Relaxed structures: P-6m2 NbN(10-11) on Pnma Ni2Si(101)

6 cells of NbN(10-11) on 2 of Ni2Si(101), with [10-1-2] along [010]; the film is strained by −3.3% and −3.8% in the plane and +1.9% along its normal. The learned potential PET-MAD placed the film on the substrate, for up to three pairs of terminations. DFT then relaxed up to 6 Å on each side of the interface, with the rest of the substrate held and the rest of the film rigid, and the same atoms of each slab alone.

The interface (42 N, 42 Nb, 48 Ni and 24 Si atoms), relaxed in r2SCAN+rVV10:
156
Lattice="7.396 0 0 0 8.5488 0 0 0 38.4" pbc="T T F"
Ni 0.926 1.71 6.951
Ni 4.624 1.71 6.951
Si 2.774 5.544 7.165
Si 6.472 5.544 7.165
Ni 2.776 0.118 7.274
Ni 6.474 0.118 7.274
Ni 0.925 6.783 7.331
Ni 4.623 6.783 7.331
Ni 0.925 4.254 7.576
Ni 4.623 4.254 7.576
Si 2.776 2.715 7.663
Si 6.474 2.715 7.663
Si 0.926 0.128 8.597
Si 4.624 0.128 8.597
Ni 2.773 6.991 9.056
Ni 6.471 6.991 9.056
Ni 0.925 2.457 9.304
Ni 4.623 2.457 9.304
Ni 2.774 4.326 9.354
Ni 6.472 4.326 9.354
Si 0.926 5.678 9.501
Si 4.624 5.678 9.501
Ni 2.774 0.793 9.845
Ni 6.472 0.793 9.845
Ni 0.924 7.662 10.706
Ni 4.622 7.662 10.706
Si 2.774 2.738 11.007
Si 6.472 2.738 11.007
Ni 0.925 4.089 11.196
Ni 4.623 4.089 11.196
Ni 2.772 5.996 11.28
Ni 6.47 5.996 11.28
Ni 0.924 1.487 11.617
Ni 4.622 1.487 11.617
Si 2.773 8.341 11.883
Si 6.471 8.341 11.883
Si 0.921 5.829 12.691
Si 4.627 5.849 12.661
Ni 6.458 4.105 12.944
Ni 2.783 4.083 12.951
Ni 0.931 8.147 13.237
Ni 4.621 8.17 13.274
Ni 6.466 1.506 13.377
Ni 2.778 1.559 13.37
Si 0.912 2.857 13.57
Si 4.628 2.841 13.659
Ni 2.787 6.454 13.85
Ni 6.461 6.517 13.862
Ni 0.928 4.769 14.733
Ni 4.612 4.847 14.719
Si 2.778 8.457 14.931
Si 6.476 8.492 15.1
Ni 0.957 1.263 15.208
Ni 4.593 1.238 15.331
Ni 6.421 3.134 15.304
Ni 2.842 3.173 15.43
Ni 0.971 7.131 15.467
Ni 4.583 7.214 15.568
Si 6.423 5.461 15.919
Si 2.802 5.502 15.998
Si 0.974 2.982 16.792
Si 1.029 0.026 17.097
Si 4.552 2.867 17.082
Ni 6.506 1.349 17.155
Ni 0.861 5.404 17.189
Si 4.508 0.042 17.347
Ni 6.516 7.333 17.312
Ni 4.667 5.544 17.378
Ni 6.486 3.853 17.675
Ni 2.628 1.501 17.803
Ni 2.697 7.098 17.757
Ni 2.747 4.059 17.895
Nb 0.914 0.051 19.618
Nb 4.775 1.489 19.569
Nb 0.921 2.902 19.575
Nb 4.726 4.312 19.634
Nb 0.917 5.76 19.575
Nb 4.774 7.146 19.581
N 2.595 1.467 19.993
N 2.583 4.3 19.975
N 2.585 7.159 19.976
N 6.303 2.915 20.138
N 6.292 0.048 20.157
N 6.305 5.748 20.162
Nb 3.059 0.042 21.552
Nb 6.75 1.472 21.643
Nb 3.045 2.883 21.574
Nb 6.754 4.323 21.647
Nb 3.042 5.744 21.564
Nb 6.751 7.17 21.649
N 4.629 1.47 21.944
N 0.954 2.89 21.949
N 4.626 4.32 21.949
N 4.626 7.165 21.941
N 0.958 0.042 21.962
N 0.954 5.741 21.972
Nb 5.098 0.042 23.568
Nb 1.419 1.465 23.567
Nb 5.098 2.892 23.571
Nb 1.419 4.316 23.569
Nb 5.096 5.742 23.57
Nb 1.421 7.167 23.568
N 2.994 0.043 23.893
N 6.691 1.468 23.9
N 2.993 2.89 23.892
N 6.69 4.317 23.903
N 2.992 5.742 23.893
N 6.691 7.167 23.904
Nb 7.168 0.042 25.523
Nb 3.47 1.467 25.523
Nb 7.168 2.892 25.523
Nb 3.47 4.317 25.523
Nb 7.168 5.742 25.523
Nb 3.47 7.166 25.523
N 5.051 0.042 25.849
N 1.353 1.467 25.849
N 5.051 2.892 25.849
N 1.353 4.316 25.849
N 5.051 5.741 25.849
N 1.353 7.166 25.849
Nb 1.839 0.042 27.465
Nb 5.537 1.467 27.465
Nb 1.839 2.892 27.465
Nb 5.537 4.316 27.465
Nb 1.839 5.741 27.465
Nb 5.537 7.166 27.465
N 7.115 0.042 27.788
N 3.417 1.467 27.788
N 7.115 2.892 27.788
N 3.417 4.317 27.788
N 7.115 5.742 27.788
N 3.417 7.166 27.788
Nb 3.902 0.042 29.422
Nb 0.204 1.467 29.422
Nb 3.902 2.892 29.422
Nb 0.204 4.317 29.422
Nb 3.902 5.742 29.422
Nb 0.204 7.166 29.422
N 1.794 0.043 29.728
N 5.492 1.468 29.728
N 1.794 2.893 29.728
N 5.492 4.317 29.728
N 1.794 5.742 29.728
N 5.492 7.167 29.728
Nb 5.997 0.045 31.345
Nb 2.299 1.47 31.345
Nb 5.997 2.894 31.345
Nb 2.299 4.319 31.345
Nb 5.997 5.744 31.345
Nb 2.299 7.169 31.345
N 3.795 0.044 31.595
N 0.096 1.468 31.595
N 3.795 2.893 31.595
N 0.096 4.318 31.595
N 3.795 5.743 31.595
N 0.096 7.168 31.595

The strained slab of P-6m2 NbN(10-11) alone (42 N and 42 Nb atoms), relaxed in r2SCAN+rVV10:
84
Lattice="7.396 0 0 0 8.5488 0 0 0 25.6" pbc="T T F"
Nb 0.984 0.034 6.788
Nb 4.682 1.459 6.788
Nb 0.984 2.884 6.788
Nb 4.682 4.309 6.788
Nb 0.984 5.734 6.788
Nb 4.682 7.158 6.788
N 6.316 0.034 7.188
N 2.618 1.459 7.188
N 6.316 2.884 7.188
N 2.618 4.309 7.188
N 6.316 5.734 7.188
N 2.618 7.158 7.188
Nb 3.074 0.035 8.749
Nb 6.772 1.459 8.749
Nb 3.074 2.884 8.749
Nb 6.772 4.309 8.749
Nb 3.074 5.734 8.749
Nb 6.772 7.159 8.749
N 0.963 0.035 9.055
N 4.661 1.459 9.055
N 0.963 2.884 9.055
N 4.661 4.309 9.055
N 0.963 5.734 9.055
N 4.661 7.159 9.055
Nb 5.124 0.034 10.701
Nb 1.426 1.459 10.701
Nb 5.124 2.884 10.701
Nb 1.426 4.309 10.701
Nb 5.124 5.734 10.701
Nb 1.426 7.158 10.701
N 3.011 0.035 11.023
N 6.709 1.459 11.023
N 3.011 2.884 11.023
N 6.709 4.309 11.023
N 3.011 5.734 11.023
N 6.709 7.159 11.023
Nb 7.191 0.035 12.654
Nb 3.493 1.459 12.654
Nb 7.191 2.884 12.654
Nb 3.493 4.309 12.654
Nb 7.191 5.734 12.654
Nb 3.493 7.159 12.654
N 5.074 0.034 12.979
N 1.376 1.459 12.979
N 5.074 2.884 12.979
N 1.376 4.309 12.979
N 5.074 5.733 12.979
N 1.376 7.158 12.979
Nb 1.862 0.034 14.595
Nb 5.56 1.459 14.595
Nb 1.862 2.884 14.595
Nb 5.56 4.309 14.595
Nb 1.862 5.733 14.595
Nb 5.56 7.158 14.595
N 7.138 0.035 14.918
N 3.44 1.459 14.918
N 7.138 2.884 14.918
N 3.44 4.309 14.918
N 7.138 5.734 14.918
N 3.44 7.159 14.918
Nb 3.925 0.035 16.553
Nb 0.227 1.459 16.553
Nb 3.925 2.884 16.553
Nb 0.227 4.309 16.553
Nb 3.925 5.734 16.553
Nb 0.227 7.159 16.553
N 1.816 0.035 16.858
N 5.514 1.46 16.858
N 1.816 2.885 16.858
N 5.514 4.31 16.858
N 1.816 5.734 16.858
N 5.514 7.159 16.858
Nb 6.019 0.037 18.475
Nb 2.321 1.462 18.475
Nb 6.019 2.887 18.475
Nb 2.321 4.311 18.475
Nb 6.019 5.736 18.475
Nb 2.321 7.161 18.475
N 3.817 0.036 18.725
N 0.119 1.461 18.725
N 3.817 2.885 18.725
N 0.119 4.31 18.725
N 3.817 5.735 18.725
N 0.119 7.16 18.725

The interface (42 N, 42 Nb, 48 Ni and 24 Si atoms), relaxed in r2SCAN+rVV10:
156
Lattice="7.396 0 0 0 8.5488 0 0 0 38.4" pbc="T T F"
Si 0.926 2.954 6.837
Si 4.624 2.954 6.837
Ni 2.775 1.335 7.118
Ni 6.473 1.335 7.118
Ni 0.925 5.243 7.435
Ni 4.623 5.243 7.435
Ni 2.778 7.258 7.405
Ni 6.476 7.258 7.405
Si 0.929 8.526 7.461
Si 4.627 8.526 7.461
Ni 2.774 3.58 7.973
Ni 6.472 3.58 7.973
Ni 0.924 1.874 8.87
Ni 4.622 1.874 8.87
Si 2.775 5.613 8.92
Si 6.473 5.613 8.92
Ni 0.925 6.948 9.233
Ni 4.623 6.948 9.233
Ni 2.773 0.247 9.345
Ni 6.471 0.247 9.345
Ni 0.926 4.3 9.719
Ni 4.624 4.3 9.719
Si 2.773 2.557 10.027
Si 6.471 2.557 10.027
Si 0.924 0.142 10.71
Si 4.622 0.142 10.71
Ni 2.773 6.946 10.992
Ni 6.471 6.946 10.992
Ni 0.923 2.444 11.393
Ni 4.621 2.444 11.393
Ni 2.774 4.376 11.43
Ni 6.472 4.376 11.43
Si 0.925 5.721 11.6
Si 4.623 5.721 11.6
Ni 2.773 0.786 11.896
Ni 6.471 0.786 11.896
Ni 0.919 7.681 12.744
Ni 4.614 7.706 12.73
Si 2.776 2.784 13.077
Si 6.477 2.783 13.104
Ni 0.931 4.15 13.26
Ni 4.637 4.119 13.347
Ni 2.832 6.022 13.347
Ni 6.404 6.027 13.353
Ni 4.614 1.517 13.696
Ni 0.933 1.592 13.73
Si 6.438 8.324 13.949
Si 2.783 8.324 13.954
Si 0.914 5.861 14.734
Ni 2.751 4.071 15.055
Ni 6.563 4.143 15.106
Si 4.619 5.654 15.059
Ni 0.934 8.221 15.202
Ni 4.572 8.199 15.333
Ni 2.794 1.53 15.494
Ni 6.433 1.489 15.461
Si 4.662 2.888 15.598
Ni 2.738 6.553 15.796
Ni 6.468 6.68 15.768
Si 0.935 2.728 15.851
Ni 1.036 4.758 16.811
Si 2.835 8.45 17.173
Si 6.272 8.482 17.222
Ni 0.841 0.954 17.269
Ni 4.322 4.3 17.345
Ni 4.538 1.44 17.376
Ni 4.56 6.92 17.448
Ni 0.89 7.081 17.358
Ni 6.654 2.993 17.481
Si 6.381 5.291 17.555
Ni 2.32 2.868 17.871
Si 2.654 5.691 18.048
Nb 0.777 1.475 19.645
Nb 4.615 2.854 19.606
Nb 0.718 4.282 19.616
Nb 4.568 0.014 19.666
Nb 4.686 5.696 19.718
Nb 0.765 7.188 19.698
N 2.431 2.87 20.008
N 2.455 5.721 19.968
N 2.455 0.016 20.139
N 6.149 1.448 20.216
N 6.156 7.171 20.244
N 6.139 4.269 20.273
Nb 2.899 1.451 21.642
Nb 2.901 4.291 21.61
Nb 6.599 0.03 21.727
Nb 6.6 2.864 21.723
Nb 6.615 5.722 21.739
Nb 2.905 7.145 21.655
N 4.476 0.023 22.026
N 0.808 1.446 22.047
N 4.475 2.872 22.023
N 0.811 4.293 22.02
N 4.485 5.716 22.027
N 0.811 7.148 22.054
Nb 1.272 0.023 23.649
Nb 4.949 1.449 23.648
Nb 1.274 2.873 23.641
Nb 4.951 4.293 23.643
Nb 1.278 5.716 23.644
Nb 4.953 7.144 23.65
N 6.544 0.022 23.979
N 2.846 1.448 23.971
N 6.545 2.87 23.977
N 2.848 4.294 23.965
N 6.547 5.718 23.98
N 2.848 7.145 23.97
Nb 3.327 0.021 25.599
Nb 7.025 1.446 25.599
Nb 3.327 2.87 25.599
Nb 7.025 4.295 25.599
Nb 3.327 5.72 25.599
Nb 7.025 7.145 25.599
N 1.21 0.02 25.924
N 4.908 1.445 25.924
N 1.21 2.87 25.924
N 4.908 4.295 25.924
N 1.21 5.72 25.924
N 4.908 7.144 25.924
Nb 5.393 0.02 27.54
Nb 1.695 1.445 27.54
Nb 5.393 2.87 27.54
Nb 1.695 4.295 27.54
Nb 5.393 5.719 27.54
Nb 1.695 7.144 27.54
N 3.273 0.021 27.863
N 6.971 1.445 27.863
N 3.273 2.87 27.863
N 6.971 4.295 27.863
N 3.273 5.72 27.863
N 6.971 7.145 27.863
Nb 0.06 0.021 29.498
Nb 3.758 1.446 29.498
Nb 0.06 2.87 29.498
Nb 3.758 4.295 29.498
Nb 0.06 5.72 29.498
Nb 3.758 7.145 29.498
N 5.348 0.021 29.803
N 1.65 1.446 29.803
N 5.348 2.871 29.803
N 1.65 4.296 29.803
N 5.348 5.721 29.803
N 1.65 7.145 29.803
Nb 2.155 0.023 31.421
Nb 5.853 1.448 31.421
Nb 2.155 2.873 31.421
Nb 5.853 4.298 31.421
Nb 2.155 5.722 31.421
Nb 5.853 7.147 31.421
N 7.349 0.022 31.671
N 3.651 1.447 31.671
N 7.349 2.872 31.671
N 3.651 4.296 31.671
N 7.349 5.721 31.671
N 3.651 7.146 31.671

The interface (42 N, 42 Nb, 48 Ni and 24 Si atoms), relaxed in r2SCAN+rVV10:
156
Lattice="7.396 0 0 0 8.5488 0 0 0 38.4" pbc="T T F"
Ni 2.773 3.513 6.652
Ni 6.471 3.513 6.652
Ni 0.926 1.841 7.322
Ni 4.625 1.841 7.322
Si 2.774 5.562 7.612
Si 6.472 5.562 7.612
Ni 2.775 0.141 7.721
Ni 6.473 0.141 7.721
Ni 0.925 6.814 7.825
Ni 4.623 6.814 7.825
Ni 0.924 4.253 8.087
Ni 4.622 4.253 8.087
Si 2.776 2.387 8.489
Si 6.474 2.387 8.489
Si 0.926 0.18 9.043
Si 4.624 0.18 9.043
Ni 2.773 6.994 9.518
Ni 6.471 6.994 9.518
Ni 2.774 4.328 9.841
Ni 6.472 4.328 9.841
Ni 0.925 2.462 9.864
Ni 4.623 2.462 9.864
Si 0.926 5.694 10.002
Si 4.624 5.694 10.002
Ni 2.775 0.793 10.35
Ni 6.473 0.793 10.35
Ni 0.924 7.696 11.181
Ni 4.622 7.696 11.181
Si 2.774 2.76 11.54
Si 6.472 2.76 11.54
Ni 0.925 4.123 11.704
Ni 4.623 4.123 11.704
Ni 2.772 6.021 11.781
Ni 6.47 6.021 11.781
Ni 0.924 1.52 12.128
Ni 4.622 1.52 12.128
Si 2.773 8.341 12.406
Si 6.471 8.341 12.406
Si 0.948 5.852 13.219
Si 4.598 5.886 13.195
Ni 2.783 4.144 13.475
Ni 6.485 4.152 13.452
Ni 6.478 1.589 13.849
Ni 0.94 8.169 13.764
Ni 4.604 8.193 13.769
Ni 2.783 1.565 13.872
Si 0.935 2.916 14.072
Si 4.633 2.902 14.102
Ni 6.471 6.529 14.321
Ni 2.766 6.486 14.467
Ni 0.991 4.808 15.336
Ni 4.608 4.864 15.257
Si 6.486 8.522 15.424
Si 2.761 8.523 15.52
Ni 0.943 1.345 15.681
Ni 4.636 1.313 15.778
Ni 6.452 3.251 15.801
Ni 2.875 3.158 15.856
Ni 0.903 7.211 16.047
Ni 4.606 7.224 16.016
Si 6.515 5.515 16.38
Si 2.778 5.319 16.677
Si 0.983 3.16 17.316
Ni 6.607 1.442 17.4
Si 4.713 2.987 17.503
Ni 2.596 1.403 17.599
Ni 6.433 7.485 17.567
Ni 2.721 7.31 17.675
Si 4.574 0.128 17.832
Ni 4.802 5.375 17.782
Ni 0.759 5.419 18.003
Si 0.865 8.517 18.239
Nb 2.716 2.751 19.849
Nb 6.308 4.096 19.806
Nb 2.784 5.583 19.837
Nb 6.293 1.283 19.876
Nb 6.296 6.917 19.897
Nb 2.845 8.46 19.955
N 0.603 5.553 20.219
N 0.631 8.427 20.191
N 0.598 2.711 20.33
N 4.304 1.327 20.477
N 4.286 4.133 20.45
N 4.311 6.97 20.466
Nb 1.055 4.147 21.835
Nb 1.069 6.986 21.829
Nb 1.061 1.302 21.855
Nb 4.758 2.724 21.933
Nb 4.762 5.553 21.93
Nb 4.78 8.415 21.955
N 2.629 2.723 22.232
N 6.36 4.14 22.224
N 2.637 5.57 22.22
N 6.375 6.988 22.236
N 2.648 8.417 22.241
N 6.365 1.296 22.254
Nb 6.831 2.72 23.849
Nb 6.834 5.567 23.845
Nb 3.114 1.294 23.857
Nb 3.109 4.144 23.853
Nb 3.114 6.991 23.852
Nb 6.838 8.416 23.852
N 1.009 1.296 24.173
N 4.705 2.721 24.185
N 1.008 4.143 24.172
N 4.708 5.567 24.181
N 1.01 6.989 24.169
N 4.709 8.416 24.188
Nb 5.188 1.294 25.804
Nb 1.49 2.718 25.804
Nb 5.188 4.143 25.804
Nb 1.49 5.568 25.804
Nb 5.188 6.993 25.804
Nb 1.49 8.417 25.804
N 3.071 1.293 26.13
N 6.769 2.718 26.13
N 3.071 4.143 26.13
N 6.769 5.567 26.13
N 3.071 6.992 26.13
N 6.769 8.417 26.13
Nb 7.254 1.293 27.746
Nb 3.557 2.718 27.746
Nb 7.254 4.143 27.746
Nb 3.557 5.567 27.746
Nb 7.254 6.992 27.746
Nb 3.557 8.417 27.746
N 5.135 1.293 28.069
N 1.437 2.718 28.069
N 5.135 4.143 28.069
N 1.437 5.568 28.069
N 5.135 6.993 28.069
N 1.437 8.417 28.069
Nb 1.922 1.294 29.703
Nb 5.62 2.718 29.703
Nb 1.922 4.143 29.703
Nb 5.62 5.568 29.703
Nb 1.922 6.993 29.703
Nb 5.62 8.418 29.703
N 7.209 1.294 30.009
N 3.511 2.719 30.009
N 7.209 4.144 30.009
N 3.511 5.568 30.009
N 7.209 6.993 30.009
N 3.511 8.418 30.009
Nb 4.016 1.296 31.626
Nb 0.318 2.721 31.626
Nb 4.016 4.146 31.626
Nb 0.318 5.57 31.626
Nb 4.016 6.995 31.626
Nb 0.318 8.42 31.626
N 1.814 1.295 31.876
N 5.512 2.72 31.876
N 1.814 4.144 31.876
N 5.512 5.569 31.876
N 1.814 6.994 31.876
N 5.512 8.419 31.876
